Relaxed structures: Fd-3m TiW(110) [bcc (110)] on Pm-3m ErMg(110)

3 cells of TiW(110) on 4 of ErMg(110), with [1-1-2] along [001]; the film is strained by −3.5% and −3.5% in the plane and +3.8% along its normal. The learned potential PET-MAD placed the film on the substrate, for up to three pairs of terminations. DFT then relaxed up to 6 Å on each side of the interface, with the rest of the substrate held and the rest of the film rigid, and the same atoms of each slab alone.

The interface (20 Er, 20 Mg, 36 Ti and 36 W atoms), relaxed in r2SCAN+rVV10:
112
Lattice="7.497 0 0 0 10.6024 0 0 0 38.4" pbc="T T F"
Mg 1.873 2.641 6.65
Mg 5.621 2.641 6.65
Mg 1.873 7.942 6.65
Mg 5.621 7.942 6.65
Er -0.001 5.29 6.804
Er 3.748 5.29 6.804
Er -0.001 10.592 6.804
Er 3.748 10.592 6.804
Er 3.744 2.649 9.339
Er 7.492 2.649 9.339
Er 3.744 7.95 9.339
Er 7.492 7.95 9.339
Mg 1.875 0 9.423
Mg 5.623 0 9.423
Mg 1.875 5.301 9.423
Mg 5.623 5.301 9.423
Er 0 0 12.073
Er 3.749 0 12.073
Mg 1.874 2.651 12.073
Mg 5.623 2.651 12.073
Er 0 5.301 12.073
Er 3.749 5.301 12.073
Mg 1.874 7.952 12.073
Mg 5.623 7.952 12.073
Mg 5.605 0.011 14.745
Er 7.456 2.663 14.738
Mg 1.857 5.32 14.725
Mg 5.607 5.329 14.727
Er 3.743 7.989 14.729
Mg 1.863 0.029 14.779
Er 3.736 2.674 14.752
Er -0.001 7.97 14.768
Er 7.403 0.094 17.422
Mg 1.786 2.633 17.408
Er 7.454 5.321 17.426
Er 3.712 5.424 17.392
Mg 1.803 8.026 17.442
Mg 5.708 8.041 17.431
Er 3.787 10.597 17.446
Mg 5.587 2.722 17.474
Ti 0.164 7.634 19.887
W 0.292 2.401 20.016
Ti 2.939 3.409 19.98
Ti 2.751 0.806 20.103
W 5.324 1.494 20.105
Ti 5.455 4.235 20.055
W 2.702 6.073 20.139
Ti 5.131 6.882 20.087
W 2.822 8.703 20.1
W 5.295 9.538 20.062
Ti 0.344 10.286 20.235
W 0.391 4.999 20.259
Ti 6.538 0.681 22.406
W 1.556 1.569 22.412
W 4.042 2.461 22.401
Ti 6.551 3.297 22.379
Ti 1.57 4.203 22.394
W 4.056 5.105 22.393
W 6.519 5.979 22.408
Ti 1.521 6.895 22.355
Ti 4.024 7.769 22.403
W 6.538 8.623 22.379
W 1.538 9.535 22.448
Ti 4.041 10.406 22.387
Ti 2.785 0.701 24.723
W 5.296 1.571 24.709
W 0.29 2.453 24.707
Ti 2.8 3.341 24.7
Ti 5.28 4.227 24.709
W 0.293 5.099 24.705
W 2.784 5.991 24.704
Ti 5.294 6.878 24.7
Ti 0.281 7.743 24.702
W 2.788 8.642 24.703
W 5.276 9.53 24.714
Ti 0.282 10.396 24.714
Ti 6.529 0.696 27.021
W 1.532 1.577 27.019
W 4.04 2.454 27.021
Ti 6.542 3.337 27.021
Ti 1.531 4.23 27.021
W 4.031 5.111 27.019
W 6.539 5.988 27.021
Ti 1.544 6.871 27.021
Ti 4.03 7.764 27.021
W 6.53 8.645 27.019
W 1.541 9.522 27.021
Ti 4.043 10.405 27.021
Ti 2.793 0.688 29.302
W 5.293 1.569 29.344
W 0.28 2.464 29.346
Ti 2.782 3.346 29.304
Ti 5.292 4.223 29.302
W 0.295 5.103 29.344
W 2.779 5.998 29.346
Ti 5.281 6.881 29.304
Ti 0.294 7.757 29.302
W 2.794 8.637 29.344
W 5.278 9.532 29.346
Ti 0.283 10.415 29.304
W 1.531 1.577 31.483
W 4.037 2.455 31.481
W 4.03 5.111 31.483
W 6.536 5.989 31.481
W 6.529 8.645 31.483
W 1.538 9.523 31.481
Ti 6.544 0.684 31.684
Ti 6.521 3.351 31.682
Ti 1.546 4.218 31.684
Ti 1.522 6.885 31.682
Ti 4.045 7.752 31.684
Ti 4.022 10.419 31.682

The strained slab of Fd-3m TiW(110) [bcc (110)] alone (36 Ti and 36 W atoms), relaxed in r2SCAN+rVV10:
72
Lattice="7.497 0 0 0 10.6024 0 0 0 25.6" pbc="T T F"
Ti 2.78 0.684 6.931
Ti 2.748 3.368 6.931
Ti 5.279 4.218 6.931
Ti 5.247 6.902 6.931
Ti 0.281 7.752 6.931
Ti 0.248 10.437 6.931
W 5.279 1.572 7.191
W 0.249 2.481 7.191
W 0.281 5.106 7.191
W 2.748 6.015 7.191
W 2.78 8.64 7.191
W 5.247 9.549 7.191
W 1.528 1.577 9.33
W 4 2.475 9.33
W 4.027 5.112 9.33
W 6.499 6.009 9.33
W 6.526 8.646 9.33
W 1.501 9.543 9.33
Ti 6.519 0.7 9.353
Ti 6.506 3.352 9.353
Ti 1.522 4.234 9.353
Ti 1.508 6.886 9.353
Ti 4.021 7.768 9.353
Ti 4.007 10.421 9.353
Ti 2.746 0.712 11.632
W 5.262 1.583 11.647
W 0.267 2.469 11.647
Ti 2.782 3.34 11.632
Ti 5.245 4.246 11.632
W 0.264 5.117 11.647
W 2.766 6.003 11.647
Ti 5.281 6.875 11.632
Ti 0.247 7.78 11.632
W 2.763 8.652 11.647
W 5.265 9.537 11.647
Ti 0.283 10.409 11.632
Ti 6.507 0.706 13.96
W 1.51 1.587 13.958
W 4.018 2.465 13.96
Ti 6.52 3.348 13.96
Ti 1.509 4.24 13.96
W 4.009 5.122 13.958
W 6.517 5.999 13.96
Ti 1.522 6.882 13.96
Ti 4.008 7.774 13.96
W 6.508 8.656 13.958
W 1.519 9.533 13.96
Ti 4.021 10.416 13.96
Ti 2.771 0.699 16.241
Ti 2.76 3.357 16.243
Ti 5.27 4.233 16.241
Ti 5.259 6.891 16.243
Ti 0.272 7.767 16.241
Ti 0.261 10.425 16.243
W 5.271 1.579 16.283
W 0.258 2.474 16.285
W 0.273 5.114 16.283
W 2.757 6.008 16.285
W 2.772 8.648 16.283
W 5.256 9.543 16.285
W 1.509 1.587 18.421
W 4.014 2.465 18.42
W 4.008 5.121 18.421
W 6.513 5.999 18.42
W 6.507 8.655 18.421
W 1.515 9.533 18.42
Ti 6.522 0.695 18.623
Ti 6.498 3.361 18.621
Ti 1.524 4.229 18.623
Ti 1.5 6.896 18.621
Ti 4.023 7.763 18.623
Ti 3.999 10.43 18.621
